Relaxed structures: Ge0.875Sn0.125/Si0.21875Ge0.65625Sn0.125 on Ge0.885Sn0.115(001)

Each layer is strained to the substrate's lattice, and an alloy is one quasirandom cell.

Bulk Si0.21875Ge0.65625Sn0.125, strained in its (001) plane (21 Ge, 7 Si and 4 Sn atoms), relaxed in r2SCAN+rVV10:
32
Lattice="8.1346 0 0 0 8.1346 0 0 0 11.3665" pbc="T T T"
Ge 8.12 0.002 0.715
Ge 0.018 4.067 0.698
Ge 4.093 0.034 0.902
Ge 4.056 4.035 0.883
Ge 1.987 4.064 2.187
Ge 6.152 4.08 2.166
Ge 1.999 8.134 2.184
Si 6.142 8.121 2.165
Ge 1.928 2.033 3.519
Ge 6.212 2.001 3.49
Ge 2.046 6.095 3.625
Ge 6.095 6.129 3.594
Ge 0.009 2.002 4.973
Sn 4.064 2.057 4.96
Si 4.079 6.076 5.022
Ge 8.128 6.127 5.008
Si 0.008 0.018 6.339
Ge 8.113 4.044 6.351
Si 4.082 4.154 6.445
Ge 4.05 8.047 6.428
Ge 6.163 0.095 7.707
Si 6.109 3.973 7.704
Ge 1.96 0.013 7.782
Ge 2.014 4.06 7.785
Si 1.948 2.032 9.148
Si 6.184 2.062 9.104
Sn 6.195 6.075 9.148
Ge 1.933 6.109 9.181
Sn 4.077 2.028 10.606
Ge 8.126 2.041 10.586
Ge 0.074 6.1 10.72
Sn 3.99 6.109 10.74

A superlattice of the two layers (77 Ge, 9 Si and 10 Sn atoms), relaxed in r2SCAN:
96
Lattice="8.1346 0 0 0 8.1346 0 0 0 34.3842" pbc="T T T"
Ge 8.11 4.11 0.717
Ge 4.099 4.196 0.765
Ge 4.084 8.009 0.8
Ge 8.127 8.092 0.75
Ge 2.018 4.122 2.097
Ge 6.124 4.114 2.19
Ge 2.019 8.079 2.162
Ge 6.125 8.083 2.199
Ge 1.966 2.061 3.434
Ge 6.18 2.032 3.536
Ge 2.027 6.067 3.61
Ge 6.115 6.096 3.672
Sn 4.023 2.047 5.002
Ge 0.055 2.054 4.965
Ge 0.029 6.08 5.036
Ge 4.045 6.07 5.063
Ge 0.107 0.005 6.366
Ge 0.028 4.062 6.454
Ge 3.946 8.057 6.484
Ge 4.051 4.123 6.57
Sn 6.129 0.057 7.87
Ge 6.141 4.027 7.882
Ge 2.003 4.091 7.962
Ge 1.989 8.103 7.951
Ge 1.951 2.031 9.323
Ge 6.196 2.13 9.399
Ge 2.008 6.096 9.437
Sn 6.106 6.023 9.525
Ge 0.029 2.055 10.863
Sn 4.051 2.051 10.867
Ge 0.107 6.083 10.965
Ge 3.947 6.08 10.979
Ge 0.023 0.004 12.299
Ge 0.051 4.063 12.342
Ge 4.017 4.122 12.446
Ge 4.044 8.074 12.4
Ge 6.133 4.09 13.74
Ge 6.132 8.106 13.731
Ge 2.001 -0.001 13.783
Ge 1.999 4.064 13.846
Ge 6.188 2.028 15.108
Ge 1.941 2.012 15.195
Ge 2.015 6.118 15.226
Ge 6.12 6.101 15.183
Sn 4.089 2.021 16.643
Ge 4.083 6.107 16.615
Ge 8.119 6.113 16.609
Ge 8.108 2.015 16.652
Ge 8.12 4.103 18.016
Ge 4.077 4.164 18.108
Ge 4.108 8.029 18.136
Ge 8.091 8.089 18.069
Ge 2.004 4.121 19.447
Ge 6.127 4.111 19.477
Ge 2.019 8.072 19.463
Si 6.112 8.08 19.488
Ge 1.956 2.035 20.743
Ge 6.175 1.999 20.769
Ge 6.087 6.123 20.944
Ge 2.049 6.089 20.962
Ge 0.018 2.002 22.218
Sn 4.047 2.06 22.266
Ge 8.129 6.126 22.336
Si 4.074 6.071 22.361
Si 0.014 0.033 23.637
Ge 8.118 4.03 23.653
Ge 4.046 8.054 23.749
Si 4.078 4.146 23.771
Ge 6.17 0.103 25.02
Si 6.113 3.967 25.019
Ge 1.956 0.021 25.101
Ge 2.012 4.055 25.108
Si 6.188 2.064 26.427
Si 1.947 2.033 26.473
Ge 1.933 6.111 26.505
Sn 6.198 6.076 26.47
Sn 4.078 2.03 27.926
Ge 8.128 2.048 27.91
Ge 0.079 6.1 28.056
Sn 3.989 6.115 28.078
Ge 8.125 0.016 29.408
Ge 0.025 4.061 29.408
Ge 4.092 0.052 29.609
Ge 4.051 4.027 29.584
Ge 1.992 0.026 30.899
Si 6.154 0.002 30.859
Ge 1.992 4.048 30.916
Ge 6.149 4.075 30.866
Ge 6.224 2.002 32.213
Ge 1.924 2.031 32.303
Ge 2.05 6.109 32.312
Ge 6.097 6.14 32.269
Sn 4.099 2.024 33.714
Si 4.089 6.116 33.688
Ge 8.124 6.113 33.678
Ge 8.113 2.024 33.763
